Relaxed surfaces of Ca4B18Si3 (I-4m2)

Miller indices refer to the conventional cell with roughly a = 4.1 Å, c = 34.4 Å. A slab's termination, or an adsorbate's site, needn't be the most stable one. Unless it was free, the lattice is the bulk crystal's, which may come from another functional.

A (001) slab with Ca2Si beyond the crystal's formula (B18Ca6Si4), relaxed in r2SCAN:
28
Lattice="4.1158 0 0 0 4.1158 0 0 0 37.7707" pbc="T T F"
Ca 4.042 1.984 9.485
Si 1.984 4.042 10.311
Si 4.042 4.042 11.527
Ca 1.984 1.984 12.891
B 4.042 4.042 13.516
B 1.156 4.042 14.742
B 2.813 4.042 14.742
B 4.042 1.158 14.768
B 4.042 2.811 14.768
B 4.042 4.042 15.985
Ca 1.984 1.984 16.873
B 4.042 4.042 17.651
B 4.042 1.156 18.888
B 4.042 2.813 18.888
B 1.156 4.042 18.882
B 2.813 4.042 18.882
B 4.042 4.042 20.12
Ca 1.984 1.984 20.898
B 4.042 4.042 21.786
B 4.042 1.156 23.029
B 4.042 2.813 23.029
B 1.158 4.042 23.002
B 2.811 4.042 23.002
B 4.042 4.042 24.255
Ca 1.984 1.984 24.88
Si 4.042 4.042 26.244
Si 4.042 1.984 27.459
Ca 1.984 4.042 28.286

A (001) slab with Ca2Si3 beyond the crystal's formula (B18Ca6Si6), relaxed in r2SCAN:
30
Lattice="4.1158 0 0 0 4.1158 0 0 0 37.7707" pbc="T T F"
Ca 0 0 8.133
Si 2.058 2.058 8.844
Si 2.058 0 10.308
Si 0 0 11.511
Ca 2.058 2.058 12.949
B 0 0 13.502
B 1.228 0 14.732
B 2.888 0 14.732
B 0 1.232 14.773
B 0 2.883 14.773
B 0 0 15.984
Ca 2.058 2.058 16.889
B 0 0 17.649
B 1.23 0 18.881
B 2.886 0 18.881
B 0 1.23 18.89
B 0 2.886 18.89
B 0 0 20.121
Ca 2.058 2.058 20.882
B 0 0 21.786
B 1.232 0 22.997
B 2.883 0 22.997
B 0 1.228 23.038
B 0 2.888 23.038
B 0 0 24.269
Ca 2.058 2.058 24.822
Si 0 0 26.26
Si 0 2.058 27.462
Si 2.058 2.058 28.927
Ca 0 0 29.637
